Relaxed structures: Ni10AlGaAs2

In Ni10AlGaAs2, every Ni atom was replaced by Pd or Pt. Each began in the structure of Ni10AlGaAs2, and the atoms and the lattice relaxed within its symmetry.

Ni10AlGaAs2 (I4/mmm), relaxed in BEEF-vdW (VASP):
{"group": "I4/mmm", "cell": {"a": 5.206, "c": 12.875}, "sites": [["Al", "2a", 0, 0, 0], ["As", "4d", 0, 0.5, 0.25], ["Ga", "2b", 0, 0, 0.5], ["Ni", "4c", 0, 0.5, 0], ["Ni", "16m", 0.249, 0.249, 0.1357]]}

Ni10AlGaAs2 (I4/mmm), relaxed in HSEsol (our DFT code):
{"group": "I4/mmm", "cell": {"a": 5.064, "c": 12.529}, "sites": [["Al", "2a", 0, 0, 0], ["As", "4d", 0, 0.5, 0.25], ["Ga", "2b", 0, 0, 0.5], ["Ni", "4c", 0, 0.5, 0], ["Ni", "16m", 0.2493, 0.2493, 0.1369]]}

Ni10AlGaAs2 (I4/mmm), relaxed in HSE06 (our DFT code):
{"group": "I4/mmm", "cell": {"a": 5.115, "c": 12.653}, "sites": [["Al", "2a", 0, 0, 0], ["As", "4d", 0, 0.5, 0.25], ["Ga", "2b", 0, 0, 0.5], ["Ni", "4c", 0, 0.5, 0], ["Ni", "16m", 0.249, 0.249, 0.1369]]}

Pd10AlGaAs2 (I4/mmm), relaxed in PBEsol (our DFT code):
{"group": "I4/mmm", "cell": {"a": 5.556, "c": 13.66}, "sites": [["Al", "2a", 0, 0, 0], ["As", "4d", 0, 0.5, 0.25], ["Ga", "2b", 0, 0, 0.5], ["Pd", "4c", 0, 0.5, 0], ["Pd", "16m", 0.2493, 0.2493, 0.1392]]}

Pd10AlGaAs2 (I4/mmm), relaxed in BEEF-vdW (VASP):
{"group": "I4/mmm", "cell": {"a": 5.685, "c": 13.961}, "sites": [["Al", "2a", 0, 0, 0], ["As", "4d", 0, 0.5, 0.25], ["Ga", "2b", 0, 0, 0.5], ["Pd", "4c", 0, 0.5, 0], ["Pd", "16m", 0.2488, 0.2488, 0.1391]]}

Pd10AlGaAs2 (I4/mmm), relaxed in HSE06 (our DFT code):
{"group": "I4/mmm", "cell": {"a": 5.583, "c": 13.729}, "sites": [["Al", "2a", 0, 0, 0], ["As", "4d", 0, 0.5, 0.25], ["Ga", "2b", 0, 0, 0.5], ["Pd", "4c", 0, 0.5, 0], ["Pd", "16m", 0.2491, 0.2491, 0.1402]]}

Pt10AlGaAs2 (I4/mmm), relaxed in PBEsol (our DFT code):
{"group": "I4/mmm", "cell": {"a": 5.568, "c": 13.974}, "sites": [["Al", "2a", 0, 0, 0], ["As", "4d", 0, 0.5, 0.25], ["Ga", "2b", 0, 0, 0.5], ["Pt", "4c", 0, 0.5, 0], ["Pt", "16m", 0.2489, 0.2489, 0.1372]]}

Pt10AlGaAs2 (I4/mmm), relaxed in BEEF-vdW (VASP):
{"group": "I4/mmm", "cell": {"a": 5.684, "c": 14.154}, "sites": [["Al", "2a", 0, 0, 0], ["As", "4d", 0, 0.5, 0.25], ["Ga", "2b", 0, 0, 0.5], ["Pt", "4c", 0, 0.5, 0], ["Pt", "16m", 0.2484, 0.2484, 0.1373]]}

Pt10AlGaAs2 (I4/mmm), relaxed in HSEsol (our DFT code):
{"group": "I4/mmm", "cell": {"a": 5.552, "c": 13.805}, "sites": [["Al", "2a", 0, 0, 0], ["As", "4d", 0, 0.5, 0.25], ["Ga", "2b", 0, 0, 0.5], ["Pt", "4c", 0, 0.5, 0], ["Pt", "16m", 0.249, 0.249, 0.1385]]}

Pt10AlGaAs2 (I4/mmm), relaxed in HSE06 (our DFT code):
{"group": "I4/mmm", "cell": {"a": 5.595, "c": 13.896}, "sites": [["Al", "2a", 0, 0, 0], ["As", "4d", 0, 0.5, 0.25], ["Ga", "2b", 0, 0, 0.5], ["Pt", "4c", 0, 0.5, 0], ["Pt", "16m", 0.2488, 0.2488, 0.1385]]}

Pt10AlGaAs2 (I4/mmm), held on the lattice of Ni10AlGaAs2, relaxed in r2SCAN (our DFT code):
{"group": "I4/mmm", "cell": {"a": 5.123, "c": 12.671}, "sites": [["Al", "2a", 0, 0, 0], ["As", "4d", 0, 0.5, 0.25], ["Ga", "2b", 0, 0, 0.5], ["Pt", "4c", 0, 0.5, 0], ["Pt", "16m", 0.2493, 0.2493, 0.1398]]}

Pt10AlGaAs2 (I4/mmm), held on the lattice of Ni10AlGaAs2, relaxed in PBEsol (our DFT code):
{"group": "I4/mmm", "cell": {"a": 5.107, "c": 12.636}, "sites": [["Al", "2a", 0, 0, 0], ["As", "4d", 0, 0.5, 0.25], ["Ga", "2b", 0, 0, 0.5], ["Pt", "4c", 0, 0.5, 0], ["Pt", "16m", 0.2493, 0.2493, 0.1398]]}

Pt10AlGaAs2 (I4/mmm), held on the lattice of Ni10AlGaAs2, relaxed in BEEF-vdW (VASP):
{"group": "I4/mmm", "cell": {"a": 5.206, "c": 12.875}, "sites": [["Al", "2a", 0, 0, 0], ["As", "4d", 0, 0.5, 0.25], ["Ga", "2b", 0, 0, 0.5], ["Pt", "4c", 0, 0.5, 0], ["Pt", "16m", 0.2491, 0.2491, 0.1396]]}

Pt10AlGaAs2 (I4/mmm), held on the lattice of Ni10AlGaAs2, relaxed in HSE06 (our DFT code):
{"group": "I4/mmm", "cell": {"a": 5.115, "c": 12.649}, "sites": [["Al", "2a", 0, 0, 0], ["As", "4d", 0, 0.5, 0.25], ["Ga", "2b", 0, 0, 0.5], ["Pt", "4c", 0, 0.5, 0], ["Pt", "16m", 0.2492, 0.2492, 0.1402]]}
